Relaxed structures: Ni12Ag3Sn

In Ni12Ag3Sn, every Ni atom was replaced by Pd or Pt. Each began in the structure of Ni12Ag3Sn, and the atoms and the lattice relaxed within its symmetry.

Ni12Ag3Sn (P4/mmm), spin-polarized, relaxed in PBEsol (VASP):
{"group": "P4/mmm", "cell": {"a": 3.648, "c": 14.472}, "sites": [["Ag", "1c", 0.5, 0.5, 0], ["Ag", "2h", 0.5, 0.5, 0.2483], ["Ni", "1a", 0, 0, 0], ["Ni", "1b", 0, 0, 0.5], ["Ni", "2g", 0, 0, 0.2483], ["Ni", "4i", 0, 0.5, 0.1242], ["Ni", "4i", 0, 0.5, 0.3731], ["Sn", "1d", 0.5, 0.5, 0.5]]}

Ni12Ag3Sn (P4/mmm), spin-polarized, relaxed in r2SCAN (VASP) (doubtful):
{"group": "P4/mmm", "cell": {"a": 3.674, "c": 14.548}, "sites": [["Ag", "1c", 0.5, 0.5, 0], ["Ag", "2h", 0.5, 0.5, 0.2485], ["Ni", "1a", 0, 0, 0], ["Ni", "1b", 0, 0, 0.5], ["Ni", "2g", 0, 0, 0.2489], ["Ni", "4i", 0, 0.5, 0.1244], ["Ni", "4i", 0, 0.5, 0.3735], ["Sn", "1d", 0.5, 0.5, 0.5]]}

Pd12Ag3Sn (P4/mmm), relaxed in r2SCAN (VASP):
{"group": "P4/mmm", "cell": {"a": 3.993, "c": 15.696}, "sites": [["Ag", "1c", 0.5, 0.5, 0], ["Ag", "2h", 0.5, 0.5, 0.2493], ["Pd", "1a", 0, 0, 0], ["Pd", "1b", 0, 0, 0.5], ["Pd", "2g", 0, 0, 0.2487], ["Pd", "4i", 0, 0.5, 0.1243], ["Pd", "4i", 0, 0.5, 0.3752], ["Sn", "1d", 0.5, 0.5, 0.5]]}

Pt12Ag3Sn (P4/mmm), relaxed in r2SCAN (VASP):
{"group": "P4/mmm", "cell": {"a": 3.995, "c": 15.872}, "sites": [["Ag", "1c", 0.5, 0.5, 0], ["Ag", "2h", 0.5, 0.5, 0.248], ["Pt", "1a", 0, 0, 0], ["Pt", "1b", 0, 0, 0.5], ["Pt", "2g", 0, 0, 0.2486], ["Pt", "4i", 0, 0.5, 0.124], ["Pt", "4i", 0, 0.5, 0.374], ["Sn", "1d", 0.5, 0.5, 0.5]]}

Pt12Ag3Sn (P4/mmm), held on the lattice of Ni12Ag3Sn, relaxed in PBEsol (VASP):
{"group": "P4/mmm", "cell": {"a": 3.648, "c": 14.472}, "sites": [["Ag", "1c", 0.5, 0.5, 0], ["Ag", "2h", 0.5, 0.5, 0.2479], ["Pt", "1a", 0, 0, 0], ["Pt", "1b", 0, 0, 0.5], ["Pt", "2g", 0, 0, 0.248], ["Pt", "4i", 0, 0.5, 0.1239], ["Pt", "4i", 0, 0.5, 0.3731], ["Sn", "1d", 0.5, 0.5, 0.5]]}

Pt12Ag3Sn (P4/mmm), held on the lattice of Ni12Ag3Sn, relaxed in r2SCAN (VASP):
{"group": "P4/mmm", "cell": {"a": 3.674, "c": 14.548}, "sites": [["Ag", "1c", 0.5, 0.5, 0], ["Ag", "2h", 0.5, 0.5, 0.2481], ["Pt", "1a", 0, 0, 0], ["Pt", "1b", 0, 0, 0.5], ["Pt", "2g", 0, 0, 0.2482], ["Pt", "4i", 0, 0.5, 0.124], ["Pt", "4i", 0, 0.5, 0.3733], ["Sn", "1d", 0.5, 0.5, 0.5]]}
